Relaxed structures from a DFT study of gaseous Ir(acac)(C2H4); name: (acetylacetonato)(ethylene)iridium

They can include metastable forms and fragments. An ion may have rearranged or come apart. Learned potentials proposed many of the starting structures.

The cation of Ir(acac)(C2H4) (7 C, 11 H, 1 Ir and 2 O atoms, charge +1, doublet), relaxed in ωB97X-D3(BJ):
21
pbc="F F F"
Ir -0.456 1.569 -0.409
C -0.639 -2.625 -0.315
C -0.121 -1.249 -0.02
O -0.843 -0.321 -0.581
C 1.01 -1.059 0.771
C 1.594 0.172 1.118
C 2.814 0.232 1.982
O 1.142 1.315 0.735
H -0.641 -2.786 -1.404
H -0.031 -3.398 0.169
H -1.681 -2.704 0.033
H 1.489 -1.958 1.158
H 3.609 0.77 1.443
H 3.169 -0.765 2.269
H 2.581 0.817 2.887
C -2.47 2.004 -0.995
C -1.661 1.946 -2.14
H -2.774 2.975 -0.585
H -3.1 1.149 -0.726
H -1.331 2.871 -2.628
H -1.659 1.045 -2.764

The anion of Ir(acac)(C2H4) (7 C, 11 H, 1 Ir and 2 O atoms, charge -1, doublet), relaxed in ωB97X-D3(BJ):
21
pbc="F F F"
Ir -0.929 1.147 -0.88
C -0.788 -3.012 0.928
C -0.301 -1.617 0.55
O -1.119 -0.923 -0.1
C 1.003 -1.239 0.949
C 1.596 0.018 0.678
C 3.015 0.263 1.181
O 1.073 0.978 0.063
H -1.066 -3.554 0.01
H -0.035 -3.593 1.481
H -1.698 -2.918 1.542
H 1.594 -1.968 1.507
H 3.663 0.492 0.32
H 3.43 -0.596 1.729
H 3.013 1.148 1.836
C -1.374 2.866 -1.865
C -2.53 1.955 -1.833
H -0.867 3.045 -2.831
H -1.423 3.795 -1.272
H -2.851 1.483 -2.778
H -3.405 2.23 -1.217
